Relaxed structures from a DFT study of an O vacancy near the interface of SiO2 on Si0.5Ge0.5(001) strained to Si

They can include metastable forms and reference structures, such as a clean host or a free molecule. Learned potentials proposed many of the starting structures, and made any amorphous part.

A periodic cell (Ge44H6O68Si89, charge +2), relaxed in r2SCAN:
207
Lattice="10.8886 0 0 0 10.8886 0 0.5626 0.159 30.5215" pbc="T T T"
O 8.398 2.759 0.153
O 2.912 8.122 0.227
Si 1.378 0.647 0.498
Si 4.346 4.181 0.645
Si 7.295 1.633 0.686
Si 4.036 9.258 0.711
Si 9.502 3.816 0.807
Si 1.702 7.165 0.772
Si 7.468 7.156 0.954
Si 9.055 8.901 0.981
Ge 0.184 2.386 1.862
Si 2.743 5.339 1.904
Ge 5.718 2.818 2.032
Ge 5.62 8.116 2.042
Si 8.221 10.825 2.047
Si 2.886 10.764 2.087
Si 8.35 5.358 2.167
Ge 0.107 8.169 2.213
Si 1.488 3.894 3.299
Ge 9.64 1.243 3.447
Ge 4.258 1.362 3.364
Ge 4.139 6.72 3.366
Si 1.519 9.525 3.546
Si 6.888 9.519 3.489
Si 6.985 4.082 3.556
Ge 9.716 6.666 3.59
Si 2.887 2.711 4.779
Si 2.865 8.117 4.84
Si 8.302 8.159 4.84
Si 8.339 2.683 4.856
Ge 0.203 5.216 4.879
Ge 5.523 5.393 4.876
Ge 0.113 10.82 4.933
Ge 5.541 10.847 4.888
Ge 1.539 1.355 6.235
Ge 1.561 6.705 6.239
Ge 6.948 6.797 6.246
Ge 6.983 1.324 6.26
Si 4.172 4.032 6.254
Si 9.652 3.98 6.292
Si 4.164 9.474 6.255
Si 9.615 9.46 6.287
Si 8.293 5.368 7.627
Ge 0.146 8.109 7.641
Si 2.831 10.821 7.644
Ge 0.158 2.691 7.711
Ge 5.592 2.723 7.657
Si 2.875 5.364 7.692
Ge 5.573 8.18 7.68
Si 8.294 10.816 7.684
Ge 4.176 1.328 9.021
Ge 9.634 6.734 9.038
Si 1.506 9.48 9.045
Ge 9.633 1.304 9.097
Si 1.538 4.041 9.087
Si 6.976 4.06 9.061
Ge 4.202 6.771 9.086
Si 6.946 9.513 9.085
Si 8.297 8.134 10.424
Si 2.889 2.711 10.475
Si 8.3 2.728 10.489
Ge 5.609 5.386 10.496
Ge 11.025 5.361 10.474
Si 2.849 8.178 10.474
Ge 11.03 10.796 10.498
Ge 5.545 10.868 10.469
Si 9.594 9.453 11.833
Ge 1.559 1.325 11.867
Ge 6.9 1.391 11.883
Si 9.654 4.047 11.895
Si 4.218 4.051 11.882
Ge 1.531 6.757 11.859
Ge 7.002 6.789 11.89
Si 4.161 9.55 11.868
Ge 10.958 8.096 13.233
Ge 5.581 8.228 13.222
Si 8.211 10.791 13.177
Ge 11.067 2.707 13.281
Si 2.906 5.397 13.274
Si 8.341 5.398 13.313
Si 2.865 10.869 13.348
Ge 5.559 2.782 13.396
Ge 9.585 1.24 14.502
Ge 4.258 6.839 14.639
Si 1.457 9.426 14.568
Si 1.585 4.064 14.666
Si 6.908 9.541 14.677
Ge 4.166 1.389 14.834
Si 7.012 4.141 14.762
Ge 9.639 6.769 14.776
Si 10.931 10.721 15.856
Si 8.375 2.656 15.98
Si 2.808 8.166 15.99
Ge 11.132 5.385 16.11
Ge 5.811 5.712 16.136
Si 8.271 8.248 16.079
Si 3.023 2.989 16.238
Ge 5.619 10.894 16.192
O 1.079 0.918 16.511
Si 10.077 3.614 17.255
Si 7.317 1.173 17.442
Si 4.234 4.597 17.379
Si 1.837 6.579 17.414
Si 3.974 9.622 17.37
Si 9.443 9.765 17.377
Si 0.795 1.998 17.691
O 2.295 2.637 17.72
Ge 6.94 7.208 17.756
O 3.069 5.627 17.926
O 8.408 10.929 17.92
H 3.047 10.579 18.037
H 9.656 3.985 18.617
O 6.827 2.021 18.746
O 5.019 3.962 18.652
O 1.124 7.218 18.725
O 10.004 8.966 18.691
Si 5.359 8.594 18.891
O 11.169 1.158 18.974
Si 6.348 3.428 19.393
O 7.561 4.511 19.388
O 9.602 6.411 19.427
Si 10.638 7.668 19.438
Si 8.015 6.063 19.617
O 5.987 9.874 19.729
O 4.776 7.561 20.029
Si 10.952 1.218 20.572
O 5.917 3.175 20.911
O 11.009 8.126 20.939
O 9.379 1.197 21.007
O 0.764 2.575 21.056
O 7.725 6.423 21.185
Si 5.701 10.434 21.232
O 0.745 10.759 21.17
O 4.748 0.839 21.296
O 3.332 2.957 21.572
Si 4.56 7.724 21.631
O 1.678 4.957 21.698
Si 4.81 2.382 21.772
Si 10.976 9.453 21.861
O 7.104 10.875 21.875
Si 1.823 3.353 21.979
O 3.033 7.315 21.959
O 4.935 9.249 22.039
Si 8.646 0.297 22.151
O 9.428 9.772 22.224
O 5.51 6.739 22.48
Si 7.037 6.257 22.646
Si 2.318 6.061 22.682
O 7.038 4.723 23.172
O 0.889 9.166 23.224
O 5.341 2.587 23.292
O 1.439 2.936 23.498
O 8.757 1.065 23.569
O 3.432 5.265 23.56
O 1.191 6.589 23.704
O 7.75 7.208 23.759
Si 6.265 3.643 24.106
H 1.9 3.342 24.233
Si 0.723 8 24.314
O 10.096 7.839 24.781
Si 8.134 1.404 25.007
O 7.337 2.802 24.972
Si 3.952 5.279 25.076
Si 8.579 7.489 25.114
O 5.317 4.437 25.157
O 7.135 0.212 25.483
O 4.216 6.775 25.606
O 1.641 8.382 25.571
O 2.755 4.586 25.926
O 9.401 1.611 26.035
O 8.509 6.146 26.025
O 8.053 8.715 26.035
O 5.514 8.969 26.191
Si 6.904 9.784 26.394
H 2.524 10.607 26.468
O 0.751 3.082 26.681
Si 4.66 7.741 26.815
Si 2.144 9.238 26.819
Si 10.124 2.619 27.065
Si 2.031 3.938 27.195
O 9.275 3.968 27.27
Si 8.87 5.516 27.447
O 3.359 8.411 27.513
O 3.039 2.906 27.9
O 5.417 6.843 27.937
O 0.927 9.281 27.912
O 6.901 10.304 27.935
O 5.385 4.13 27.997
O 10.122 6.347 28.127
O 1.623 5.153 28.224
O 5.16 1.441 28.335
O 7.606 5.526 28.436
Si 4.499 2.895 28.582
Si 6.009 5.501 28.617
Si 6.104 0.303 29.018
Si 11.359 5.909 29.055
Si 0.656 9.116 29.458
H 2.426 1.505 29.821
O 1.177 7.353 29.763
O 7.203 1.095 29.896
O 10.003 9.122 29.863
O 5.187 10.197 29.921
H 7.833 7.159 30.022
O 4.286 3.189 30.169
O 10.841 4.941 30.224
O 5.67 5.453 30.213
O 1.384 10.232 30.366

A periodic cell (Ge44H6O68Si89, charge +2), relaxed in r2SCAN:
207
Lattice="10.8886 0 0 0 10.8886 0 0.5626 0.159 30.5215" pbc="T T T"
O 2.854 8.176 0.101
O 8.375 2.679 0.232
Si 1.688 7.089 0.518
Si 4.433 4.12 0.589
Si 7.514 7.441 0.641
Si 9.166 9.244 0.601
Si 3.906 9.363 0.557
Si 1.284 1.439 0.65
Si 7.274 1.553 0.728
Si 9.429 3.807 0.821
Si 2.802 5.39 1.817
Si 2.737 0.044 1.908
Si 8.284 5.565 1.92
Ge 0.122 8.281 1.872
Ge 5.615 8.268 1.872
Ge 5.724 2.806 2.052
Si 8.284 10.849 2.103
Ge 0.048 2.672 2.221
Ge 4.206 6.785 3.233
Ge 4.176 1.403 3.299
Si 1.52 4.121 3.364
Si 7.021 4.204 3.422
Ge 9.696 6.846 3.352
Si 1.471 9.584 3.354
Si 6.865 9.57 3.432
Ge 9.587 1.287 3.566
Si 2.867 8.202 4.694
Ge 5.507 0.033 4.825
Si 2.87 2.788 4.769
Ge 0.153 5.45 4.809
Ge 5.547 5.469 4.8
Si 8.292 8.217 4.769
Si 8.294 2.807 4.858
Ge 0.14 10.817 4.91
Ge 1.537 1.396 6.195
Ge 6.929 1.415 6.215
Si 4.188 4.11 6.195
Si 9.663 4.107 6.224
Ge 1.557 6.847 6.173
Ge 6.965 6.842 6.193
Si 4.147 9.531 6.175
Si 9.6 9.505 6.244
Si 2.859 5.447 7.625
Si 8.295 5.432 7.618
Ge 0.14 8.186 7.635
Ge 5.561 8.231 7.62
Si 2.836 10.868 7.62
Si 8.272 10.892 7.631
Ge 0.147 2.764 7.652
Ge 5.562 2.796 7.652
Ge 4.17 1.376 9.005
Ge 9.622 1.371 9.046
Si 1.542 4.098 9.031
Si 6.974 4.11 9.041
Ge 4.195 6.826 9.042
Ge 9.643 6.787 9.023
Si 1.503 9.543 9.03
Si 6.938 9.563 9.032
Si 8.287 8.185 10.404
Si 2.874 2.76 10.458
Si 8.29 2.767 10.482
Ge 5.595 5.434 10.477
Ge 11.03 5.398 10.46
Si 2.842 8.219 10.463
Ge 5.545 10.906 10.455
Ge 11.015 10.861 10.477
Si 9.593 9.493 11.817
Ge 1.552 1.365 11.853
Ge 6.904 1.412 11.881
Si 4.218 4.083 11.868
Si 9.657 4.077 11.88
Ge 1.536 6.785 11.854
Ge 6.999 6.824 11.871
Si 4.163 9.581 11.855
Ge 10.951 8.123 13.232
Ge 5.574 8.249 13.225
Si 8.213 10.81 13.193
Ge 11.057 2.73 13.287
Si 2.908 5.418 13.28
Si 8.336 5.423 13.306
Si 2.858 10.897 13.341
Ge 5.551 2.8 13.398
Ge 9.595 1.25 14.52
Ge 4.264 6.851 14.65
Si 1.461 9.446 14.571
Si 1.588 4.072 14.666
Si 6.912 9.539 14.689
Ge 4.164 1.393 14.842
Si 7.015 4.152 14.76
Ge 9.637 6.779 14.78
Si 10.928 10.717 15.887
Si 8.37 2.658 15.994
Si 2.804 8.173 15.999
Ge 11.126 5.377 16.116
Si 8.254 8.228 16.114
Ge 5.814 5.709 16.154
Ge 5.611 10.88 16.205
Si 3.013 2.99 16.256
O 1.067 0.897 16.579
Si 10.074 3.604 17.276
Si 7.311 1.159 17.449
Si 4.233 4.591 17.396
Si 1.829 6.577 17.418
Si 3.984 9.595 17.403
Si 9.437 9.741 17.403
O 2.286 2.645 17.734
Si 0.793 1.985 17.756
Ge 6.949 7.165 17.817
O 3.068 5.63 17.922
O 8.409 10.922 17.925
H 3.062 10.557 18.068
H 9.644 4.007 18.624
O 6.797 1.992 18.745
O 5.014 3.96 18.67
O 1.109 7.203 18.726
O 9.995 8.943 18.716
Si 5.348 8.541 18.947
O 11.203 1.167 19.062
Si 6.319 3.382 19.43
O 7.547 4.451 19.435
O 9.602 6.392 19.473
Si 10.64 7.651 19.475
Si 8.03 5.992 19.698
O 5.963 9.826 19.775
O 4.767 7.501 20.075
Si 10.943 1.207 20.665
O 5.859 3.076 20.925
O 9.357 1.163 21.043
O 11.054 8.108 20.962
O 0.712 2.58 21.163
O 4.667 0.748 21.331
O 7.781 6.275 21.283
Si 5.672 10.377 21.287
O 0.721 10.742 21.274
O 3.287 2.938 21.576
Si 4.594 7.623 21.695
Si 4.739 2.3 21.796
O 1.616 4.94 21.934
Si 10.946 9.408 21.923
O 7.064 10.889 21.9
Si 1.8 3.319 22.097
O 3.07 7.234 22.052
O 4.989 9.147 22.102
Si 8.624 0.234 22.169
O 9.365 9.684 22.162
O 5.548 6.598 22.489
Si 7.043 6.037 22.719
Si 2.355 6.034 22.872
O 7.034 4.476 23.172
O 5.256 2.463 23.323
O 0.784 9.116 23.323
O 8.798 0.927 23.614
O 1.5 2.788 23.59
O 3.49 5.194 23.666
O 7.72 6.888 23.917
O 1.368 6.652 23.984
Si 6.253 3.437 24.155
H 1.984 3.159 24.336
Si 0.668 8.012 24.495
O 10.03 7.664 24.808
O 7.249 2.495 25.021
Si 8.128 1.131 25.063
O 5.383 4.325 25.198
Si 3.942 5.049 25.198
Si 8.604 7.111 25.252
O 7.226 10.706 25.426
O 2.795 4.083 25.845
O 1.345 8.589 25.828
O 4.018 6.5 25.903
O 8.759 5.682 26.033
O 9.327 1.292 26.153
O 7.959 8.243 26.233
O 5.445 8.78 26.201
H 2.882 10.572 26.25
Si 6.907 9.464 26.423
O 0.808 2.542 26.764
Si 4.534 7.642 26.93
Si 2.165 9.471 26.9
Si 2.08 3.462 27.152
Si 10.213 2.046 27.281
Si 9.006 5.056 27.508
O 9.421 3.474 27.586
O 3.259 8.432 27.563
O 3.17 2.544 27.919
O 5.277 4.176 27.906
O 6.955 10.104 27.93
O 5.439 6.849 28.041
O 1.122 10.117 27.982
O 1.674 4.703 28.1
O 5.503 1.461 28.161
O 10.206 5.941 28.195
O 7.632 5.277 28.34
Si 4.653 2.795 28.491
Si 6.049 5.448 28.576
Si 10.989 0.184 28.829
Si 6.206 0.223 28.941
Si 0.625 5.484 29.031
O 9.95 10.046 29.613
O 1.428 6.714 29.726
H 7.751 7.319 29.747
O 5.087 10.267 29.768
O 7.273 0.899 29.96
O 0.937 0.833 30.066
O 4.598 3.046 30.098
O 10.985 4.456 30.161
O 5.783 5.389 30.192
H 2.553 2.676 30.485

A periodic cell (Ge44H6O68Si89, charge +1, net moment 1 μB), relaxed in r2SCAN:
207
Lattice="10.8886 0 0 0 10.8886 0 0.5626 0.159 30.5215" pbc="T T T"
O 8.399 2.757 0.164
O 2.917 8.119 0.227
Si 1.384 0.643 0.513
Si 7.296 1.631 0.696
Si 4.349 4.18 0.652
Si 4.042 9.254 0.719
Si 9.506 3.811 0.818
Si 1.709 7.164 0.784
Si 7.478 7.151 0.962
Si 9.059 8.9 0.991
Ge 0.187 2.38 1.869
Si 2.745 5.335 1.909
Ge 5.718 2.816 2.038
Ge 5.627 8.111 2.046
Si 2.892 10.757 2.095
Si 8.221 10.823 2.055
Si 8.357 5.353 2.176
Ge 0.113 8.168 2.221
Si 1.487 3.895 3.308
Ge 4.257 1.362 3.374
Ge 4.138 6.721 3.373
Ge 9.637 1.244 3.456
Si 6.888 9.518 3.498
Si 6.984 4.084 3.565
Ge 9.717 6.668 3.6
Si 1.519 9.527 3.559
Si 2.887 2.711 4.784
Si 2.864 8.118 4.844
Si 8.303 8.16 4.844
Si 8.337 2.685 4.86
Ge 0.201 5.217 4.886
Ge 5.52 5.393 4.881
Ge 0.112 10.824 4.939
Ge 5.54 10.847 4.894
Ge 1.54 1.359 6.244
Ge 1.563 6.707 6.248
Ge 6.985 1.325 6.267
Si 4.171 4.029 6.264
Si 9.649 3.979 6.301
Ge 6.949 6.798 6.253
Si 4.162 9.473 6.265
Si 9.616 9.459 6.296
Si 8.29 5.368 7.626
Ge 0.146 8.11 7.642
Si 2.829 10.821 7.643
Ge 0.158 2.693 7.713
Ge 5.593 2.722 7.658
Si 2.873 5.363 7.693
Ge 5.575 8.181 7.681
Si 8.294 10.816 7.684
Ge 4.175 1.326 9.025
Ge 9.633 6.732 9.041
Ge 9.633 1.302 9.102
Si 1.537 4.043 9.095
Si 6.976 4.06 9.068
Ge 4.202 6.77 9.091
Si 1.506 9.481 9.052
Si 6.947 9.515 9.091
Si 8.298 8.136 10.418
Si 2.889 2.712 10.468
Si 8.302 2.729 10.484
Ge 5.606 5.386 10.492
Ge 11.021 5.361 10.471
Si 2.85 8.179 10.467
Ge 11.028 10.797 10.495
Ge 5.543 10.868 10.465
Si 9.593 9.452 11.835
Ge 1.56 1.325 11.868
Ge 6.902 1.389 11.882
Si 4.217 4.049 11.883
Si 9.654 4.045 11.897
Ge 1.53 6.759 11.857
Ge 7.003 6.789 11.889
Si 4.162 9.548 11.87
Ge 10.959 8.097 13.224
Ge 5.582 8.228 13.21
Si 8.21 10.79 13.17
Ge 11.068 2.709 13.27
Si 2.904 5.397 13.262
Si 8.34 5.397 13.303
Si 2.865 10.868 13.338
Ge 5.56 2.782 13.386
Ge 9.589 1.237 14.497
Ge 4.26 6.838 14.631
Si 1.457 9.425 14.566
Si 1.586 4.065 14.661
Si 6.907 9.537 14.672
Ge 4.169 1.387 14.83
Si 7.013 4.139 14.755
Ge 9.639 6.769 14.768
Si 10.932 10.72 15.848
Si 8.374 2.655 15.966
Si 2.81 8.164 15.98
Ge 11.131 5.387 16.097
Ge 5.81 5.708 16.125
Si 8.271 8.245 16.068
Si 3.023 2.988 16.224
Ge 5.619 10.891 16.183
O 1.083 0.907 16.518
Si 10.077 3.612 17.241
Si 7.318 1.171 17.429
Si 4.232 4.595 17.366
Si 1.837 6.577 17.401
Si 3.974 9.619 17.365
Si 9.442 9.763 17.362
Si 0.797 2.002 17.681
O 2.297 2.64 17.712
Ge 6.938 7.207 17.749
O 3.067 5.624 17.92
O 8.409 10.928 17.915
H 3.048 10.574 18.036
O 5.016 3.962 18.645
H 9.655 3.981 18.604
O 6.828 2.019 18.737
O 1.123 7.213 18.718
O 10.003 8.965 18.682
Si 5.359 8.592 18.884
O 11.173 1.175 18.975
Si 6.346 3.426 19.381
O 7.559 4.51 19.389
O 9.601 6.411 19.43
Si 10.637 7.667 19.425
Si 8.011 6.064 19.611
O 5.989 9.871 19.73
O 4.779 7.563 20.032
Si 10.948 1.229 20.569
O 5.914 3.17 20.901
O 11.01 8.13 20.928
O 9.375 1.207 21.004
O 0.756 2.582 21.069
O 7.725 6.416 21.187
Si 5.698 10.438 21.226
O 0.737 10.767 21.167
O 4.736 0.837 21.288
O 3.328 2.963 21.561
Si 4.566 7.727 21.632
O 1.675 4.965 21.708
Si 4.803 2.381 21.759
Si 10.965 9.457 21.847
O 7.096 10.895 21.874
Si 1.823 3.359 21.984
O 3.037 7.321 21.965
O 4.941 9.252 22.043
Si 8.642 0.305 22.146
O 9.414 9.773 22.203
O 5.514 6.742 22.485
Si 7.038 6.249 22.647
Si 2.318 6.07 22.689
O 7.03 4.713 23.171
O 0.873 9.175 23.215
O 5.329 2.584 23.282
O 1.45 2.936 23.503
O 8.766 1.062 23.566
O 3.429 5.271 23.565
O 1.19 6.603 23.708
O 7.756 7.19 23.767
Si 6.257 3.631 24.103
H 1.881 3.367 24.244
Si 0.716 8.015 24.313
O 10.092 7.854 24.787
Si 8.15 1.399 25.011
O 7.323 2.783 24.965
Si 3.95 5.277 25.081
Si 8.582 7.468 25.125
O 5.311 4.426 25.154
O 7.162 0.19 25.478
O 4.226 6.774 25.606
O 1.64 8.41 25.561
O 2.751 4.594 25.93
O 9.403 1.622 26.035
O 8.542 6.113 26.017
O 8.037 8.677 26.058
O 5.506 8.976 26.2
Si 6.908 9.776 26.402
H 2.525 10.614 26.498
O 0.74 3.099 26.689
Si 4.659 7.741 26.82
Si 2.138 9.242 26.829
Si 10.13 2.581 27.122
Si 2.023 3.938 27.198
O 9.273 3.941 27.317
Si 8.882 5.489 27.452
O 3.35 8.402 27.511
O 3.044 2.907 27.893
O 5.411 6.845 27.944
O 0.92 9.271 27.917
O 6.903 10.306 27.939
O 5.388 4.132 27.997
O 10.128 6.336 28.128
O 1.634 5.154 28.236
O 5.163 1.444 28.337
O 7.604 5.541 28.424
Si 4.5 2.898 28.583
Si 6.011 5.503 28.62
Si 6.105 0.305 29.026
Si 11.363 5.905 29.064
Si 0.657 9.111 29.468
H 2.427 1.507 29.837
O 1.175 7.353 29.769
O 7.205 1.096 29.901
O 10.002 9.126 29.87
O 5.187 10.197 29.924
H 7.841 7.156 30.03
O 4.287 3.193 30.168
O 10.843 4.937 30.231
O 5.675 5.451 30.215
O 1.389 10.233 30.363

A periodic cell (Ge44H6O68Si89, charge +2, net moment 2 μB), relaxed in r2SCAN:
207
Lattice="10.8886 0 0 0 10.8886 0 0.5626 0.159 30.5215" pbc="T T T"
O 8.399 2.763 0.164
O 2.914 8.127 0.226
Si 1.385 0.646 0.5
Si 4.349 4.184 0.632
Si 7.296 1.635 0.686
Si 4.042 9.26 0.706
Si 9.506 3.818 0.81
Si 1.702 7.169 0.765
Si 7.474 7.151 0.955
Si 9.057 8.9 0.983
Ge 0.189 2.382 1.86
Si 2.746 5.341 1.895
Ge 5.716 2.821 2.027
Ge 5.624 8.114 2.037
Si 8.223 10.825 2.048
Si 2.892 10.761 2.087
Si 8.356 5.357 2.172
Ge 0.112 8.17 2.213
Si 1.49 3.896 3.292
Ge 9.642 1.244 3.445
Ge 4.259 1.366 3.361
Ge 4.14 6.721 3.361
Si 1.521 9.526 3.545
Si 6.888 9.519 3.486
Si 6.984 4.081 3.554
Ge 9.719 6.671 3.591
Si 2.886 2.712 4.777
Si 2.867 8.116 4.838
Si 8.303 8.162 4.84
Si 8.339 2.683 4.854
Ge 0.206 5.216 4.877
Ge 5.523 5.395 4.873
Ge 0.115 10.822 4.932
Ge 5.54 10.849 4.885
Ge 1.54 1.357 6.233
Ge 1.563 6.705 6.237
Ge 6.948 6.797 6.244
Ge 6.984 1.324 6.257
Si 4.172 4.033 6.251
Si 9.653 3.981 6.288
Si 4.165 9.476 6.253
Si 9.617 9.462 6.286
Si 8.294 5.368 7.625
Ge 0.147 8.109 7.64
Si 2.832 10.821 7.644
Ge 0.158 2.692 7.711
Ge 5.592 2.723 7.655
Si 2.876 5.364 7.693
Ge 5.574 8.181 7.678
Si 8.295 10.818 7.685
Ge 4.177 1.329 9.02
Ge 9.635 6.734 9.036
Si 1.507 9.48 9.044
Ge 9.634 1.305 9.096
Si 1.538 4.041 9.086
Si 6.976 4.06 9.059
Ge 4.202 6.773 9.085
Si 6.946 9.514 9.083
Si 8.297 8.135 10.425
Si 2.89 2.712 10.476
Si 8.3 2.729 10.491
Ge 5.609 5.387 10.496
Ge 11.025 5.362 10.475
Si 2.849 8.178 10.476
Ge 11.03 10.797 10.499
Ge 5.546 10.869 10.47
Si 9.595 9.453 11.833
Ge 1.559 1.325 11.867
Ge 6.9 1.391 11.883
Si 9.654 4.048 11.894
Si 4.219 4.052 11.882
Ge 1.531 6.757 11.86
Ge 7.002 6.789 11.89
Si 4.162 9.551 11.868
Ge 10.958 8.096 13.235
Ge 5.58 8.228 13.225
Si 8.211 10.791 13.178
Ge 11.067 2.708 13.283
Si 2.907 5.397 13.276
Si 8.342 5.398 13.316
Ge 5.559 2.783 13.398
Si 2.866 10.869 13.351
Ge 9.584 1.241 14.502
Ge 4.257 6.839 14.642
Si 1.458 9.426 14.57
Si 1.586 4.064 14.667
Si 6.909 9.54 14.678
Ge 4.167 1.39 14.835
Si 7.012 4.142 14.764
Ge 9.639 6.769 14.778
Si 10.931 10.722 15.856
Si 8.375 2.656 15.981
Si 2.808 8.167 15.995
Ge 11.133 5.385 16.113
Ge 5.812 5.713 16.141
Si 8.27 8.246 16.084
Si 3.025 2.99 16.242
Ge 5.62 10.893 16.193
O 1.08 0.923 16.505
Si 10.077 3.615 17.257
Si 7.317 1.173 17.443
Si 4.235 4.597 17.386
Si 1.837 6.58 17.419
Si 3.974 9.623 17.373
Si 9.444 9.765 17.378
Si 0.796 1.997 17.691
O 2.296 2.636 17.721
Ge 6.942 7.206 17.764
O 3.068 5.627 17.929
O 8.408 10.928 17.919
H 3.047 10.581 18.036
H 9.656 3.985 18.619
O 6.826 2.021 18.744
O 5.02 3.963 18.657
O 1.122 7.217 18.729
O 10.005 8.964 18.689
Si 5.359 8.594 18.897
O 11.166 1.151 18.966
Si 6.348 3.424 19.399
O 7.561 4.508 19.394
O 9.602 6.412 19.433
Si 10.637 7.669 19.443
Si 8.016 6.059 19.629
O 5.986 9.875 19.732
O 4.771 7.561 20.029
Si 10.951 1.223 20.567
O 5.917 3.162 20.914
O 11.007 8.135 20.941
O 9.379 1.204 20.998
O 0.765 2.584 21.035
O 7.727 6.415 21.196
Si 5.702 10.433 21.238
O 0.747 10.768 21.169
O 4.739 0.831 21.301
O 3.329 2.958 21.557
Si 4.56 7.719 21.635
O 1.678 4.963 21.687
Si 4.801 2.375 21.773
Si 10.976 9.464 21.863
O 7.105 10.885 21.872
Si 1.821 3.357 21.968
O 3.03 7.32 21.96
O 4.949 9.24 22.045
Si 8.647 0.311 22.152
O 9.428 9.784 22.224
O 5.505 6.72 22.473
Si 2.309 6.065 22.679
Si 7.03 6.239 22.655
O 7.032 4.702 23.171
O 0.892 9.175 23.223
O 5.322 2.582 23.295
O 1.43 2.931 23.48
O 8.76 1.088 23.56
O 3.417 5.269 23.56
O 1.171 6.594 23.688
O 7.731 7.187 23.776
Si 6.253 3.629 24.112
H 1.853 3.355 24.229
Si 0.709 8.004 24.306
O 10.076 7.863 24.758
Si 8.152 1.405 25.013
O 7.312 2.781 24.983
Si 3.947 5.289 25.073
Si 8.578 7.461 25.122
O 5.308 4.439 25.152
O 7.18 0.18 25.474
O 4.225 6.789 25.588
O 1.622 8.368 25.572
O 2.753 4.612 25.934
O 9.407 1.63 26.033
O 8.565 6.098 26.004
O 8.035 8.658 26.072
O 5.506 8.986 26.197
Si 6.915 9.771 26.4
H 2.507 10.603 26.45
O 0.741 3.113 26.679
Si 4.655 7.749 26.807
Si 2.131 9.235 26.81
Si 10.138 2.583 27.12
Si 2.026 3.944 27.191
O 9.277 3.937 27.344
Si 8.887 5.487 27.448
O 3.348 8.412 27.503
O 3.044 2.909 27.886
O 5.399 6.846 27.934
O 0.921 9.285 27.91
O 6.911 10.305 27.937
O 5.394 4.132 27.99
O 10.129 6.34 28.13
O 1.639 5.153 28.242
O 5.165 1.444 28.331
O 7.603 5.557 28.413
Si 4.502 2.899 28.569
Si 6.011 5.508 28.604
Si 6.109 0.306 29.014
Si 11.365 5.907 29.058
Si 0.656 9.12 29.457
H 2.425 1.513 29.825
O 1.18 7.359 29.766
O 7.205 1.097 29.898
O 10.003 9.125 29.867
O 5.19 10.202 29.92
H 7.844 7.148 30.024
O 4.288 3.193 30.159
O 10.849 4.95 30.239
O 5.677 5.456 30.204
O 1.384 10.236 30.366
